Relaxed point defects in TiSnO4 (Pmn21)

Each is one defect in a periodic cell, named by the atoms that it adds and removes. Nearby atoms may have rearranged, and its site needn't be the most stable one. Unless it was free, the lattice is the bulk crystal's, which may come from another functional.

Sn in place of one O atom (O63Sn17Ti16, charge +3, atomic moments summing to 0.8 μB), loosely relaxed in r2SCAN:
96
Lattice="-6.1533 0 -9.3582 -6.1533 0 9.3582 -6.1533 9.3729 0" pbc="T T T"
Sn -7.76 3.338 -7.183
Ti -10.77 8.227 -7.008
O -9.202 4.34 -6.11
O -12.306 9.119 -6.113
O -10.762 6.85 -5.657
O -7.603 2.066 -5.54
Sn -6.152 4.151 -4.897
Ti -6.152 0.971 -4.72
Sn -9.236 5.849 -4.679
Sn -12.306 5.905 -4.71
Ti -9.254 1.091 -4.629
O -7.693 0.237 -3.777
O -4.612 0.237 -3.777
O -10.785 4.927 -3.782
O -7.703 4.868 -3.763
O -6.152 2.67 -3.388
O -9.227 2.51 -3.302
O -9.215 7.333 -3.202
O -12.307 7.356 -3.237
Sn -10.781 3.456 -2.35
Ti -13.824 8.21 -2.349
Ti -10.795 8.215 -2.344
Ti -7.757 8.247 -2.281
Sn -7.727 3.463 -2.245
Sn -4.577 3.465 -2.243
O -12.305 9.102 -1.461
O -12.305 4.409 -1.404
O -9.27 4.426 -1.402
O -6.153 4.397 -1.374
O -15.35 9.098 -1.424
O -9.264 9.097 -1.423
O -13.84 6.856 -0.95
O -10.77 6.854 -0.952
O -10.722 1.991 -0.898
O -7.685 1.955 -0.917
O -4.619 1.956 -0.917
O -7.685 6.856 -0.949
Ti -9.281 1.12 -0.087
Ti -3.023 1.12 -0.086
Ti -12.306 0.988 0.005
Ti -6.153 1.127 -0.04
Sn -15.38 5.909 -0.001
Sn -12.305 5.927 0.01
Sn -9.23 5.907 -0.002
Sn -6.152 5.911 0.026
O -10.783 0.262 0.896
O -7.655 0.257 0.872
O -4.649 0.26 0.874
O -1.522 0.261 0.895
O -7.704 4.959 0.933
O -4.6 4.959 0.932
O -13.832 4.985 0.977
O -10.779 4.986 0.977
O -9.144 2.458 1.328
O -6.153 2.509 1.343
O -3.16 2.459 1.328
O -12.306 2.556 1.262
O -15.428 7.441 1.383
O -9.186 7.439 1.381
O -12.303 7.389 1.503
O -6.151 7.395 1.462
Sn -10.697 3.336 2.174
Ti -13.961 8.35 2.185
Ti -10.664 8.337 2.171
Sn -7.674 3.444 2.335
Sn -4.63 3.443 2.333
Ti -7.699 8.234 2.357
O -9.257 4.34 3.247
O -6.152 4.408 3.247
O -15.43 9.207 3.184
O -9.18 9.204 3.185
O -12.309 8.917 3.435
O -14.112 6.914 3.564
O -10.498 6.918 3.568
O -7.696 6.848 3.7
O -7.646 1.956 3.793
O -4.66 1.955 3.792
O -10.857 2.067 3.818
Sn -12.306 7.015 4.344
Ti -9.203 1.092 4.732
Ti -6.152 1.155 4.686
Sn -9.222 5.849 4.68
O -7.741 0.22 5.59
O -4.564 0.218 5.588
O -10.754 4.866 5.595
O -7.673 4.926 5.575
O -9.231 2.51 6.058
O -6.152 2.467 6.085
O -9.243 7.332 6.158
O -12.308 7.436 6.252
Sn -7.676 3.456 7.009
Ti -10.709 8.253 7.081
O -12.305 9.163 7.929
O -9.187 4.429 7.956
O -10.772 6.856 8.408
O -7.736 1.99 8.46

Sn in place of one O atom (O63Sn17Ti16, charge +5, atomic moments summing to 0.8 μB), loosely relaxed in r2SCAN:
96
Lattice="-6.1533 0 -9.3582 -6.1533 0 9.3582 -6.1533 9.3729 0" pbc="T T T"
Ti -10.82 8.245 -7.063
Sn -7.725 3.388 -6.993
O -12.309 9.09 -6.094
O -9.253 4.353 -6
O -10.718 6.816 -5.695
O -7.667 2.013 -5.523
Sn -12.309 5.953 -4.852
Ti -9.279 1.216 -4.669
Ti -6.152 1.166 -4.659
Sn -9.236 5.92 -4.652
O -7.697 0.308 -3.756
O -4.613 0.309 -3.755
O -7.72 4.978 -3.711
O -10.89 5.097 -3.551
O -9.198 2.552 -3.319
O -6.154 2.553 -3.277
O -12.31 7.411 -3.28
O -9.202 7.439 -3.246
Ti -10.659 8.501 -2.35
Sn -10.756 3.33 -2.342
Sn -7.693 3.477 -2.277
Sn -4.615 3.477 -2.279
Ti -7.681 8.236 -2.282
Ti -13.94 8.514 -2.34
Sn -12.309 6.031 -1.844
O -12.307 9.168 -1.465
O -9.288 4.388 -1.378
O -6.154 4.439 -1.402
O -15.421 9.157 -1.42
O -9.194 9.157 -1.42
O -12.308 4.167 -1.289
O -13.837 6.936 -0.972
O -10.78 6.935 -0.973
O -10.756 1.94 -0.856
O -7.71 1.97 -0.862
O -4.598 1.971 -0.861
O -7.711 6.863 -0.944
Ti -12.308 1.074 0.043
Ti -6.152 1.12 0.017
Ti -9.244 1.158 0.019
Ti -3.065 1.157 0.02
Sn -15.327 5.938 0.009
Sn -9.29 5.939 0.009
Sn -6.155 5.896 0.007
O -10.765 0.241 0.935
O -7.662 0.223 0.942
O -4.646 0.225 0.941
O -1.544 0.241 0.936
O -7.727 4.997 0.944
O -4.582 4.998 0.945
O -13.828 4.997 1.033
O -10.79 4.996 1.033
O -6.155 2.549 1.34
O -12.308 2.503 1.416
O -9.219 2.512 1.372
O -3.09 2.513 1.372
O -15.326 7.441 1.491
O -9.293 7.44 1.489
O -6.153 7.363 1.464
Sn -12.309 6.102 1.766
Sn -7.69 3.471 2.318
Sn -4.62 3.472 2.319
Ti -7.631 8.253 2.303
Sn -10.737 3.388 2.365
Ti -14.05 8.515 2.472
Ti -10.557 8.508 2.467
O -12.308 4.534 3.199
O -12.306 9.035 3.183
O -6.155 4.354 3.302
O -15.508 9.16 3.316
O -9.107 9.161 3.317
O -9.209 4.352 3.357
O -13.752 6.796 3.595
O -10.864 6.796 3.595
O -7.709 1.933 3.737
O -4.601 1.935 3.739
O -7.746 6.816 3.662
O -10.796 2.012 3.835
Ti -6.152 1.022 4.707
Ti -9.18 1.214 4.689
Sn -9.226 5.919 4.705
Sn -12.309 5.932 4.849
O -7.691 0.268 5.57
O -4.617 0.269 5.571
O -10.743 4.978 5.646
O -7.573 5.098 5.808
O -6.154 2.493 5.995
O -9.263 2.552 6.038
O -9.266 7.437 6.113
O -12.307 7.423 6.174
Sn -7.706 3.329 7.016
Ti -10.767 8.229 7.067
O -9.174 4.389 7.98
O -12.311 9.13 7.957
O -10.752 6.865 8.415
O -7.706 1.941 8.503
